Relaxed structures from a DFT study of interstitial Al at the Si core of the basal 90° Shockley partial in SiC (P63mc)

They can include metastable forms and reference structures, such as a clean host or a free molecule. Learned potentials proposed many of the starting structures, and made any amorphous part.

The defect in the dipole's cell (AlC448Si448, charge +1), relaxed in r2SCAN:
897
Lattice="19.5527 -20.1928 -1.5565 17.7566 20.1928 1.5522 0 0 12.3107" pbc="T T T"
Si 8.975 -2.386 -0.183
C 8.891 -5.504 -0.061
C 17.588 -17.964 -0.014
Si 19.379 -17.341 -0.01
C 19.459 -15.447 -0.011
Si 15.943 -14.794 -0.01
Si 21.247 -14.822 -0.012
C 15.971 -12.904 -0.01
C 21.286 -12.919 -0.015
Si 14.207 -12.274 -0.01
Si 19.514 -12.287 -0.012
Si 24.855 -12.309 -0.023
C 14.205 -10.402 -0.01
C 19.522 -10.394 -0.012
C 24.867 -10.394 -0.019
Si 12.429 -9.789 -0.011
Si 17.743 -9.765 -0.01
Si 23.085 -9.755 -0.014
Si 28.435 -9.76 -0.024
C 12.412 -7.916 -0.016
C 17.72 -7.873 -0.009
C 23.077 -7.843 -0.011
C 28.444 -7.824 -0.024
Si 8.884 -7.352 -0.032
Si 14.17 -7.283 -0.01
Si 19.488 -7.242 -0.009
Si 24.858 -7.199 -0.011
Si 30.241 -7.209 -0.025
C 14.129 -5.406 -0.007
C 19.433 -5.351 -0.006
C 24.829 -5.285 -0.006
C 30.267 -5.289 -0.032
Si 10.645 -4.887 -0.017
Si 5.413 -4.811 -0.021
Si 15.872 -4.748 -0.004
Si 21.195 -4.707 -0.006
Si 32.093 -4.694 -0.019
Si 26.618 -4.62 0.02
C 10.653 -3.056 -0.007
C 5.496 -2.925 -0.019
C 15.77 -2.857 0.005
C 21.071 -2.812 -0.003
C 32.177 -2.788 -0.023
Si 13.984 -2.254 0.006
Si 3.797 -2.237 0.01
Si 19.25 -2.196 0.001
Si 24.634 -2.105 0.033
Si 30.397 -2.112 -0.03
C 13.78 -0.366 0.03
C 19.032 -0.312 0.006
C 36.016 -0.303 -0.012
C 24.198 -0.248 0.011
C 26.558 -2.697 0.085
C 4.062 -0.344 0.07
Si 5.937 0.244 0.122
Si 11.987 0.229 0.072
Si 27.117 0.566 0.554
Si 9.405 0.205 1.202
C 8.075 -3.027 1.364
C 8.967 2.096 1.413
C 20.24 -17.978 1.531
C 22.124 -15.464 1.528
C 16.81 -15.432 1.527
Si 18.589 -14.807 1.527
Si 23.923 -14.85 1.52
C 13.326 -12.883 1.53
C 18.625 -12.911 1.526
C 23.956 -12.937 1.519
Si 16.858 -12.281 1.527
Si 22.18 -12.295 1.524
C 11.549 -10.41 1.53
C 16.86 -10.398 1.528
C 22.192 -10.393 1.525
C 27.542 -10.408 1.515
Si 9.773 -9.805 1.528
Si 15.084 -9.776 1.529
Si 20.409 -9.762 1.528
Si 25.762 -9.756 1.521
C 9.766 -7.942 1.514
C 15.063 -7.894 1.528
C 20.391 -7.861 1.53
C 25.764 -7.832 1.524
Si 11.53 -7.324 1.528
Si 16.823 -7.257 1.53
Si 22.165 -7.227 1.529
Si 27.553 -7.194 1.523
C 6.26 -5.455 1.517
C 11.509 -5.464 1.531
C 16.77 -5.371 1.534
C 22.115 -5.331 1.531
C 27.562 -5.274 1.528
Si 8.032 -4.876 1.459
Si 13.241 -4.787 1.532
Si 18.522 -4.726 1.534
Si 23.885 -4.679 1.531
Si 29.393 -4.662 1.521
C 2.898 -2.87 1.54
C 13.166 -2.896 1.544
C 18.405 -2.833 1.541
C 23.758 -2.784 1.539
C 29.464 -2.763 1.522
Si 6.377 -2.357 1.526
Si 11.395 -2.31 1.528
Si 16.601 -2.216 1.546
Si 21.918 -2.172 1.54
Si 33.134 -2.175 1.521
C 1.355 -0.316 1.546
C 21.648 -0.292 1.544
C 33.376 -0.282 1.501
Si 19.861 0.331 1.549
Si 35.178 0.337 1.523
Si 29.949 0.397 1.527
Si 25.019 0.556 1.487
C 3.358 2.196 1.549
C 19.708 2.224 1.55
Si 5.186 2.798 1.543
Si 10.75 2.757 1.516
Si 31.868 2.896 1.545
C 5.251 4.699 1.534
C 10.687 4.66 1.53
C 16.063 4.713 1.546
C 31.923 4.78 1.545
Si 7.058 5.308 1.507
Si 12.467 5.316 1.54
Si 17.832 5.358 1.548
C 7.078 7.231 1.523
C 12.443 7.227 1.54
C 17.797 7.252 1.547
C 28.424 7.325 1.547
Si 10.655 7.853 1.536
Si 16.012 7.87 1.544
C 10.658 9.772 1.538
C 16.009 9.764 1.543
C 21.328 9.769 1.546
C 26.644 9.781 1.544
Si 14.232 10.4 1.541
Si 19.558 10.399 1.545
Si 24.867 10.387 1.544
C 14.257 12.307 1.542
C 19.575 12.288 1.544
C 24.867 12.253 1.537
Si 16.047 12.928 1.543
Si 21.35 12.901 1.543
C 16.104 14.823 1.545
C 21.394 14.782 1.543
Si 17.901 15.45 1.547
Si 16.268 17.995 1.548
Si 27.669 -2.102 1.593
C 11.153 -0.421 1.594
C 16.38 -0.33 1.565
Si 3.16 0.304 1.565
Si 14.56 0.285 1.587
C 14.376 2.178 1.553
C 30.09 2.288 1.563
C 24.884 2.414 1.576
Si 16.145 2.823 1.55
Si 21.447 2.874 1.552
Si 26.643 3.018 1.629
C 21.386 4.755 1.554
C 26.655 4.864 1.59
Si 23.134 5.417 1.562
Si 28.423 5.464 1.554
C 23.114 7.291 1.554
Si 21.337 7.893 1.55
Si 26.649 7.924 1.556
C 18.014 17.347 1.553
C 6.749 -0.522 1.758
C 28.193 -0.254 1.774
C 8.279 -0.526 2.473
Si 8.81 -2.357 2.907
Si 8.884 -7.339 3.048
C 8.88 -5.479 3.022
Si 26.62 -4.635 3.05
C 26.558 -2.702 3.033
Si 24.655 -2.118 3.041
C 24.31 -0.242 3.023
C 30.828 -0.246 3.02
Si 7.942 2.719 2.971
C 7.955 4.643 3.025
C 17.587 -17.963 3.063
Si 19.377 -17.339 3.068
C 19.457 -15.446 3.066
Si 15.954 -14.781 3.067
Si 21.245 -14.821 3.065
C 15.978 -12.897 3.068
C 21.284 -12.919 3.063
Si 14.209 -12.277 3.07
Si 19.513 -12.287 3.066
Si 24.857 -12.312 3.055
C 14.207 -10.405 3.069
C 19.521 -10.395 3.067
C 24.868 -10.399 3.06
Si 12.432 -9.795 3.068
Si 17.742 -9.767 3.068
Si 23.085 -9.758 3.064
Si 28.437 -9.767 3.056
C 12.418 -7.927 3.062
C 17.719 -7.874 3.069
C 23.076 -7.846 3.066
C 28.449 -7.839 3.06
Si 14.173 -7.284 3.065
Si 19.486 -7.243 3.069
Si 24.858 -7.205 3.063
Si 30.243 -7.214 3.065
C 14.132 -5.407 3.067
C 19.431 -5.352 3.073
C 24.829 -5.292 3.063
C 30.273 -5.294 3.071
Si 5.413 -4.817 3.066
Si 10.619 -4.831 3.051
Si 15.871 -4.747 3.073
Si 21.193 -4.71 3.071
Si 32.101 -4.7 3.065
C 5.501 -2.939 3.073
C 10.576 -2.937 3.058
C 15.766 -2.853 3.082
C 21.069 -2.816 3.078
C 32.198 -2.803 3.07
Si 3.792 -2.247 3.079
Si 13.975 -2.247 3.089
Si 19.25 -2.198 3.081
Si 30.43 -2.113 3.057
C 13.693 -0.366 3.144
C 3.978 -0.348 3.108
C 19.027 -0.314 3.085
C 36.025 -0.303 3.067
Si 5.77 0.242 3.145
Si 0.52 0.322 3.089
Si 17.23 0.313 3.093
Si 22.494 0.362 3.062
Si 32.582 0.361 3.053
C 6.071 2.133 3.066
C 11.659 2.12 3.087
C 17.06 2.206 3.088
C 22.33 2.252 3.094
C 32.719 2.255 3.076
Si 2.494 2.833 3.091
Si 13.448 2.783 3.092
Si 18.812 2.847 3.087
Si 34.495 2.872 3.076
Si 24.039 2.952 3.113
Si 29.283 3.002 3.096
C 13.375 4.681 3.082
C 18.735 4.733 3.088
C 24.017 4.817 3.114
C 29.299 4.851 3.087
Si 9.758 5.279 3.064
Si 15.153 5.336 3.085
Si 20.492 5.379 3.092
Si 31.072 5.437 3.084
Si 25.771 5.46 3.119
C 9.758 7.208 3.073
C 15.121 7.239 3.083
C 20.46 7.266 3.089
C 25.765 7.32 3.1
Si 7.979 7.862 3.065
Si 13.333 7.859 3.081
Si 18.68 7.881 3.086
Si 23.989 7.912 3.094
Si 29.311 7.921 3.086
C 13.334 9.766 3.08
C 18.673 9.766 3.084
C 23.982 9.775 3.084
Si 11.556 10.415 3.076
Si 16.9 10.399 3.082
Si 22.21 10.395 3.084
C 11.574 12.341 3.076
C 16.924 12.296 3.081
C 22.219 12.273 3.081
Si 13.374 12.947 3.078
Si 18.704 12.919 3.083
Si 23.992 12.87 3.076
C 13.421 14.848 3.078
C 18.761 14.808 3.084
Si 20.546 15.428 3.084
Si 15.234 15.465 3.082
C 15.342 17.364 3.084
Si 18.923 17.98 3.091
Si 11.816 0.22 3.189
C 27.529 2.378 3.156
Si 27.877 0.564 3.435
Si 8.341 0.214 4.294
C 8.06 -3.006 4.497
Si 29.997 0.53 4.498
C 8.796 2.083 4.503
C 20.237 -17.977 4.606
C 22.122 -15.462 4.603
C 16.81 -15.432 4.606
Si 18.589 -14.807 4.606
Si 23.922 -14.848 4.596
C 13.322 -12.892 4.609
C 18.625 -12.911 4.606
C 23.955 -12.936 4.595
Si 16.858 -12.281 4.607
Si 22.18 -12.295 4.601
C 11.55 -10.412 4.607
C 16.86 -10.398 4.608
C 22.192 -10.394 4.603
C 27.541 -10.41 4.594
Si 9.774 -9.807 4.603
Si 15.085 -9.775 4.607
Si 20.409 -9.762 4.605
Si 25.762 -9.758 4.598
C 9.767 -7.945 4.587
C 15.062 -7.891 4.606
C 20.392 -7.86 4.607
C 25.763 -7.833 4.601
Si 11.529 -7.322 4.592
Si 16.822 -7.257 4.608
Si 22.167 -7.226 4.605
Si 27.552 -7.196 4.595
C 6.26 -5.462 4.598
C 11.508 -5.459 4.584
C 16.77 -5.371 4.612
C 22.122 -5.325 4.608
C 27.545 -5.266 4.593
Si 8.023 -4.867 4.558
Si 13.247 -4.798 4.606
Si 18.521 -4.727 4.613
Si 23.897 -4.677 4.6
Si 29.352 -4.619 4.593
C 2.9 -2.865 4.62
C 13.18 -2.918 4.616
C 18.404 -2.834 4.619
C 23.8 -2.769 4.602
C 29.352 -2.632 4.588
Si 11.414 -2.364 4.628
Si 6.38 -2.298 4.609
Si 16.603 -2.217 4.622
Si 21.932 -2.172 4.609
Si 33.165 -2.176 4.593
Si 27.375 -2.077 4.592
C 1.369 -0.316 4.639
C 16.395 -0.331 4.631
C 21.665 -0.293 4.6
C 33.406 -0.284 4.588
Si 14.586 0.287 4.645
Si 19.866 0.33 4.616
Si 35.189 0.337 4.606
Si 25.05 0.404 4.57
C 3.373 2.19 4.634
C 14.392 2.181 4.626
C 19.708 2.222 4.628
C 24.94 2.297 4.633
C 30.148 2.386 4.622
Si 10.68 2.685 4.599
Si 5.206 2.783 4.627
Si 16.153 2.826 4.626
Si 21.446 2.872 4.629
Si 31.902 2.936 4.617
C 10.654 4.62 4.61
C 5.258 4.689 4.614
C 16.068 4.715 4.624
C 21.386 4.755 4.632
C 31.942 4.807 4.62
Si 7.065 5.295 4.586
Si 12.45 5.295 4.617
Si 17.834 5.359 4.626
Si 23.131 5.426 4.64
Si 28.424 5.45 4.633
C 7.082 7.223 4.601
C 12.436 7.215 4.617
C 17.798 7.253 4.625
C 23.111 7.296 4.634
C 28.424 7.315 4.627
Si 10.654 7.851 4.612
Si 16.013 7.87 4.622
Si 21.336 7.895 4.629
Si 26.65 7.918 4.634
C 10.66 9.769 4.613
C 16.009 9.765 4.62
C 21.327 9.77 4.624
C 26.644 9.775 4.622
Si 14.233 10.401 4.617
Si 19.557 10.399 4.623
Si 24.869 10.388 4.622
C 14.258 12.308 4.616
C 19.574 12.287 4.622
C 24.868 12.256 4.615
Si 16.047 12.928 4.619
Si 21.349 12.9 4.621
C 16.106 14.822 4.619
C 21.393 14.78 4.622
Si 17.902 15.45 4.623
C 18.019 17.348 4.628
Si 16.274 17.994 4.623
C 6.596 -0.402 4.687
C 26.783 -0.253 4.656
Si 3.187 0.299 4.666
Si 26.653 2.987 4.666
C 26.656 4.838 4.655
C 11.022 -0.534 4.838
C 9.482 -0.554 5.514
Si 8.975 -2.386 5.972
C 17.586 -17.965 6.141
Si 19.378 -17.341 6.146
C 19.458 -15.448 6.145
Si 15.941 -14.797 6.143
Si 21.247 -14.822 6.144
C 15.97 -12.906 6.144
C 21.286 -12.919 6.142
Si 14.207 -12.274 6.145
Si 19.514 -12.287 6.144
Si 24.855 -12.31 6.134
C 14.205 -10.402 6.144
C 19.522 -10.395 6.144
C 24.867 -10.396 6.139
Si 12.43 -9.79 6.144
Si 17.743 -9.766 6.145
Si 23.083 -9.758 6.141
Si 28.436 -9.765 6.134
C 12.412 -7.917 6.139
C 17.721 -7.873 6.147
C 23.074 -7.847 6.144
C 28.447 -7.832 6.137
Si 8.884 -7.352 6.123
Si 14.17 -7.283 6.145
Si 19.488 -7.242 6.147
Si 24.854 -7.21 6.14
Si 30.248 -7.225 6.123
C 8.891 -5.504 6.094
C 14.129 -5.406 6.149
C 19.434 -5.351 6.15
C 24.823 -5.299 6.143
C 30.283 -5.315 6.11
Si 10.645 -4.887 6.138
Si 5.413 -4.811 6.135
Si 21.196 -4.708 6.147
Si 26.614 -4.671 6.132
Si 32.106 -4.7 6.129
C 10.653 -3.056 6.148
C 5.495 -2.925 6.137
C 26.561 -2.762 6.136
C 32.212 -2.797 6.114
Si 30.451 -2.101 6.09
C 24.233 -0.253 6.109
C 36.023 -0.304 6.148
C 30.773 -0.216 6.055
Si 22.466 0.357 6.139
Si 32.563 0.371 6.107
C 11.685 2.121 6.143
Si 7.953 2.723 6.09
C 7.958 4.646 6.125
Si 9.759 5.282 6.144
Si 7.979 7.861 6.143
C 11.583 12.321 6.15
Si 15.872 -4.749 6.152
C 15.77 -2.858 6.161
C 21.077 -2.811 6.15
Si 13.984 -2.254 6.162
Si 3.797 -2.237 6.166
Si 19.253 -2.197 6.156
Si 24.635 -2.124 6.156
C 13.779 -0.366 6.186
C 4.061 -0.344 6.226
C 19.041 -0.312 6.165
Si 11.986 0.229 6.228
Si 0.511 0.323 6.167
Si 17.227 0.312 6.174
Si 27.304 0.513 6.239
C 6.101 2.142 6.183
C 17.059 2.205 6.169
C 22.341 2.25 6.165
C 27.503 2.34 6.21
C 32.715 2.258 6.152
Si 2.491 2.835 6.166
Si 13.46 2.795 6.156
Si 18.813 2.845 6.168
Si 24.058 2.944 6.16
Si 29.275 2.95 6.168
Si 34.495 2.872 6.156
C 13.379 4.688 6.157
C 18.735 4.731 6.167
C 24.025 4.805 6.171
C 29.289 4.816 6.17
Si 15.156 5.339 6.16
Si 20.493 5.377 6.17
Si 25.783 5.439 6.194
Si 31.065 5.424 6.16
C 9.76 7.21 6.15
C 15.123 7.24 6.16
C 20.46 7.264 6.167
C 25.769 7.305 6.176
Si 13.335 7.857 6.155
Si 18.68 7.88 6.164
Si 23.993 7.906 6.171
Si 29.31 7.919 6.164
C 13.337 9.762 6.155
C 18.673 9.766 6.162
C 23.985 9.77 6.162
Si 11.56 10.406 6.152
Si 16.9 10.399 6.16
Si 22.212 10.392 6.162
C 16.922 12.297 6.159
C 22.219 12.27 6.159
Si 13.378 12.942 6.155
Si 18.704 12.919 6.161
Si 23.993 12.867 6.155
C 13.432 14.841 6.154
C 18.76 14.809 6.162
Si 20.546 15.431 6.163
Si 15.241 15.462 6.158
C 15.361 17.359 6.159
Si 18.924 17.98 6.172
Si 5.936 0.244 6.278
C 28.339 -0.493 7.243
Si 27.892 -2.268 7.373
Si 9.405 0.205 7.357
C 8.074 -3.028 7.519
Si 8.032 -4.876 7.614
Si 29.948 0.367 7.609
Si 24.982 0.552 7.589
C 8.966 2.096 7.568
C 20.237 -17.979 7.688
C 22.123 -15.464 7.684
C 16.807 -15.434 7.682
Si 18.587 -14.808 7.682
Si 23.922 -14.85 7.676
C 13.328 -12.881 7.685
C 18.624 -12.912 7.682
C 23.955 -12.936 7.675
Si 16.858 -12.281 7.682
Si 22.18 -12.294 7.68
C 11.55 -10.412 7.684
C 16.86 -10.398 7.683
C 22.193 -10.391 7.682
C 27.541 -10.407 7.673
Si 9.773 -9.806 7.683
Si 15.085 -9.776 7.684
Si 20.409 -9.761 7.683
Si 25.763 -9.755 7.677
C 9.766 -7.943 7.669
C 15.063 -7.894 7.683
C 20.393 -7.86 7.686
C 25.766 -7.826 7.68
Si 11.53 -7.325 7.683
Si 16.823 -7.257 7.686
Si 22.167 -7.226 7.683
Si 27.555 -7.192 7.681
C 6.259 -5.455 7.672
C 11.509 -5.464 7.686
C 16.771 -5.371 7.689
C 22.119 -5.327 7.686
C 27.572 -5.251 7.677
Si 13.241 -4.787 7.687
Si 18.523 -4.726 7.69
Si 23.89 -4.678 7.68
Si 29.442 -4.719 7.675
C 2.896 -2.87 7.696
C 13.166 -2.897 7.7
C 29.597 -2.855 7.655
C 18.407 -2.833 7.696
C 23.77 -2.777 7.686
Si 6.376 -2.357 7.682
Si 11.395 -2.311 7.683
Si 16.602 -2.216 7.701
Si 21.92 -2.172 7.691
Si 33.138 -2.177 7.673
C 11.153 -0.421 7.749
C 1.353 -0.316 7.705
C 16.382 -0.331 7.72
C 21.686 -0.289 7.701
C 33.379 -0.284 7.659
Si 3.159 0.304 7.722
Si 14.561 0.285 7.742
Si 19.877 0.332 7.705
Si 35.178 0.336 7.682
C 3.358 2.196 7.706
C 14.376 2.178 7.708
C 19.718 2.223 7.706
C 30.068 2.272 7.705
C 24.92 2.381 7.719
Si 5.185 2.798 7.699
Si 10.75 2.757 7.671
Si 16.145 2.823 7.706
Si 21.458 2.871 7.707
Si 31.859 2.887 7.693
C 5.251 4.699 7.69
C 10.687 4.66 7.686
C 16.063 4.713 7.702
C 21.391 4.752 7.71
C 26.67 4.819 7.738
C 31.92 4.774 7.698
Si 7.058 5.308 7.663
Si 12.467 5.315 7.696
Si 17.832 5.358 7.704
Si 23.141 5.408 7.717
Si 28.428 5.454 7.71
C 7.079 7.231 7.68
C 12.444 7.226 7.695
C 17.796 7.252 7.702
C 23.117 7.283 7.71
C 28.425 7.317 7.702
Si 10.655 7.852 7.691
Si 16.012 7.87 7.7
Si 21.339 7.89 7.705
Si 26.651 7.917 7.709
C 10.66 9.771 7.692
C 16.009 9.764 7.699
C 21.33 9.766 7.701
C 26.645 9.776 7.698
Si 14.232 10.399 7.696
Si 19.559 10.397 7.7
Si 24.869 10.385 7.699
C 14.256 12.306 7.697
C 19.575 12.287 7.699
C 24.868 12.251 7.693
Si 16.046 12.928 7.699
Si 21.35 12.9 7.698
C 16.104 14.822 7.7
C 21.394 14.781 7.698
Si 17.901 15.449 7.702
C 18.017 17.346 7.709
Si 16.272 17.994 7.703
Si 26.682 2.956 7.784
C 6.748 -0.522 7.913
Al 26.817 -0.563 8.514
C 8.279 -0.526 8.628
Si 8.81 -2.357 9.062
Si 7.942 2.72 9.127
C 17.577 -17.964 9.218
Si 19.372 -17.34 9.223
C 19.455 -15.447 9.221
Si 15.955 -14.78 9.224
Si 21.244 -14.821 9.22
C 15.979 -12.896 9.223
C 21.284 -12.918 9.219
Si 14.21 -12.276 9.226
Si 19.512 -12.287 9.221
Si 24.857 -12.311 9.211
C 14.207 -10.404 9.224
C 19.521 -10.394 9.222
C 24.869 -10.395 9.216
Si 12.432 -9.794 9.222
Si 17.742 -9.767 9.223
Si 23.088 -9.752 9.219
Si 28.435 -9.762 9.214
C 12.418 -7.927 9.217
C 17.72 -7.874 9.224
C 23.083 -7.834 9.221
C 28.446 -7.828 9.22
Si 8.884 -7.339 9.203
Si 14.173 -7.284 9.22
Si 19.488 -7.242 9.225
Si 24.867 -7.189 9.218
Si 30.246 -7.222 9.23
C 8.88 -5.48 9.177
C 14.132 -5.407 9.222
C 19.434 -5.351 9.228
C 24.845 -5.256 9.217
C 30.279 -5.311 9.244
Si 5.413 -4.817 9.221
Si 10.619 -4.831 9.206
Si 15.871 -4.747 9.228
Si 21.196 -4.708 9.227
Si 32.104 -4.703 9.225
Si 26.636 -4.585 9.196
C 5.501 -2.939 9.228
C 10.576 -2.937 9.213
C 15.766 -2.854 9.237
C 21.076 -2.813 9.232
C 32.196 -2.803 9.23
C 26.588 -2.542 9.177
Si 3.792 -2.247 9.235
Si 13.975 -2.248 9.244
Si 19.252 -2.198 9.235
Si 24.604 -2.126 9.221
Si 30.429 -2.12 9.226
C 19.036 -0.314 9.237
C 30.774 -0.251 9.158
C 36.014 -0.302 9.23
C 24.361 -0.238 9.226
Si 0.515 0.322 9.248
Si 17.234 0.313 9.247
Si 22.507 0.368 9.241
Si 32.554 0.359 9.194
C 6.071 2.133 9.222
C 11.659 2.12 9.243
C 17.063 2.206 9.242
C 32.707 2.252 9.228
Si 2.493 2.832 9.247
Si 13.447 2.783 9.247
Si 18.814 2.847 9.242
Si 34.489 2.87 9.229
C 7.955 4.643 9.181
C 13.374 4.682 9.237
C 18.736 4.732 9.242
C 29.308 4.854 9.244
Si 9.758 5.279 9.22
Si 15.153 5.336 9.24
Si 20.493 5.378 9.246
Si 31.077 5.44 9.239
C 9.759 7.209 9.228
C 15.121 7.239 9.239
C 20.461 7.264 9.243
C 25.77 7.307 9.25
Si 7.979 7.862 9.222
Si 13.333 7.859 9.236
Si 18.681 7.88 9.241
Si 23.993 7.906 9.246
Si 29.312 7.919 9.241
C 13.334 9.765 9.236
C 18.673 9.766 9.239
C 23.985 9.77 9.239
Si 11.557 10.414 9.232
Si 16.9 10.399 9.237
Si 22.212 10.392 9.239
C 11.574 12.338 9.234
C 16.923 12.297 9.237
C 22.219 12.271 9.237
Si 13.374 12.946 9.234
Si 18.704 12.918 9.239
Si 23.992 12.87 9.231
C 13.422 14.848 9.235
C 18.76 14.808 9.24
Si 20.545 15.428 9.239
Si 15.235 15.465 9.238
C 15.344 17.363 9.24
Si 18.921 17.98 9.248
C 13.693 -0.366 9.298
C 3.978 -0.349 9.265
Si 5.77 0.241 9.301
Si 11.815 0.22 9.344
C 22.347 2.25 9.251
Si 24.064 2.933 9.277
Si 29.295 3.005 9.259
C 24.028 4.799 9.264
Si 25.783 5.442 9.271
C 27.543 2.426 9.372
Si 27.861 0.691 10.016
Si 8.341 0.214 10.449
C 23.955 -12.935 10.75
C 27.54 -10.407 10.749
C 9.766 -7.944 10.742
Si 11.528 -7.322 10.747
C 11.508 -5.458 10.739
Si 8.023 -4.867 10.713
C 8.06 -3.006 10.652
Si 30.014 0.538 10.669
C 8.796 2.083 10.658
Si 7.065 5.295 10.742
C 20.235 -17.977 10.76
C 22.122 -15.462 10.758
C 16.808 -15.434 10.762
Si 18.588 -14.808 10.762
Si 23.922 -14.848 10.751
C 13.322 -12.89 10.764
C 18.625 -12.912 10.761
Si 16.859 -12.28 10.763
Si 22.18 -12.293 10.756
C 11.55 -10.41 10.762
C 16.86 -10.397 10.763
C 22.193 -10.39 10.757
Si 9.774 -9.806 10.757
Si 15.085 -9.774 10.762
Si 20.41 -9.76 10.76
Si 25.763 -9.751 10.754
C 15.062 -7.891 10.761
C 20.394 -7.858 10.762
C 25.764 -7.82 10.757
Si 16.823 -7.256 10.763
Si 22.17 -7.222 10.762
Si 27.545 -7.171 10.752
C 6.26 -5.461 10.753
C 16.77 -5.371 10.766
C 22.126 -5.322 10.764
C 27.533 -5.212 10.754
Si 13.247 -4.798 10.761
Si 18.522 -4.726 10.768
Si 23.901 -4.668 10.768
Si 29.347 -4.603 10.757
C 2.899 -2.865 10.776
C 13.18 -2.918 10.771
C 18.405 -2.833 10.773
C 23.794 -2.764 10.778
C 29.344 -2.622 10.756
Si 11.414 -2.364 10.783
Si 6.38 -2.298 10.764
Si 16.603 -2.216 10.776
Si 21.925 -2.169 10.773
Si 33.142 -2.176 10.759
C 6.597 -0.402 10.843
C 1.368 -0.316 10.795
C 16.395 -0.331 10.783
C 21.665 -0.291 10.763
C 33.358 -0.282 10.751
Si 3.187 0.299 10.822
Si 14.586 0.287 10.798
Si 19.865 0.332 10.772
Si 35.165 0.338 10.765
C 3.372 2.19 10.789
C 14.392 2.181 10.781
C 19.709 2.223 10.78
C 24.947 2.303 10.815
C 30.156 2.392 10.788
Si 10.681 2.685 10.755
Si 5.205 2.783 10.782
Si 16.153 2.826 10.78
Si 21.448 2.873 10.787
Si 31.905 2.942 10.776
C 10.654 4.62 10.765
C 5.258 4.689 10.77
C 16.068 4.715 10.778
C 21.387 4.755 10.785
C 31.945 4.811 10.777
C 26.653 4.858 10.829
Si 12.45 5.296 10.772
Si 17.834 5.359 10.78
Si 23.134 5.423 10.791
Si 28.426 5.452 10.794
C 7.081 7.224 10.757
C 12.435 7.216 10.773
C 17.798 7.253 10.779
C 23.113 7.294 10.785
C 28.426 7.317 10.783
Si 10.653 7.853 10.768
Si 16.013 7.871 10.777
Si 21.337 7.894 10.782
Si 26.651 7.916 10.787
C 10.659 9.773 10.77
C 16.009 9.765 10.776
C 21.328 9.769 10.778
C 26.644 9.775 10.775
Si 14.233 10.402 10.774
Si 19.558 10.398 10.778
Si 24.869 10.387 10.776
C 14.256 12.309 10.774
C 19.574 12.287 10.777
C 24.869 12.256 10.769
Si 16.046 12.929 10.776
Si 21.349 12.9 10.776
C 16.103 14.824 10.777
C 21.393 14.78 10.777
Si 17.901 15.451 10.78
C 18.014 17.349 10.786
Si 16.266 17.994 10.782
Si 27.399 -2.014 10.868
Si 25.084 0.414 10.852
Si 26.655 3.012 10.878
C 11.023 -0.534 10.993
C 26.828 -0.208 11.226
C 9.482 -0.554 11.669
Si 7.953 2.724 12.245
C 30.677 -0.223 12.25
Si 0.507 0.324 12.319
Si 17.222 0.313 12.327
Si 22.454 0.36 12.315
Si 32.522 0.371 12.284
C 6.102 2.142 12.338
C 11.686 2.122 12.298
C 17.058 2.205 12.322
C 22.329 2.254 12.323
C 32.709 2.257 12.313
Si 2.49 2.835 12.321
Si 13.46 2.795 12.311
Si 18.811 2.845 12.322
Si 29.265 2.95 12.347
Si 34.491 2.869 12.314
Si 24.043 2.953 12.334
C 7.958 4.646 12.28
C 13.379 4.689 12.312
C 18.735 4.732 12.32
C 24.017 4.816 12.327
C 29.291 4.82 12.33
Si 9.759 5.283 12.299
Si 15.156 5.339 12.315
Si 20.492 5.379 12.324
Si 31.065 5.426 12.318
C 9.759 7.212 12.305
C 15.123 7.24 12.315
C 20.461 7.265 12.321
C 25.764 7.323 12.332
Si 7.979 7.863 12.299
Si 13.334 7.858 12.311
Si 18.681 7.881 12.319
Si 23.989 7.912 12.325
Si 29.311 7.923 12.319
C 13.336 9.763 12.311
C 18.673 9.766 12.317
C 23.982 9.775 12.316
Si 11.56 10.409 12.312
Si 16.9 10.399 12.315
Si 22.21 10.394 12.317
C 11.582 12.324 12.315
C 16.922 12.297 12.315
C 22.219 12.272 12.314
Si 13.377 12.944 12.315
Si 18.704 12.919 12.316
Si 23.993 12.868 12.31
C 13.428 14.845 12.317
C 18.76 14.809 12.318
Si 20.546 15.431 12.318
Si 15.236 15.465 12.318
C 15.345 17.364 12.321
Si 18.923 17.981 12.328
C 27.5 2.364 12.429
Si 25.771 5.464 12.354
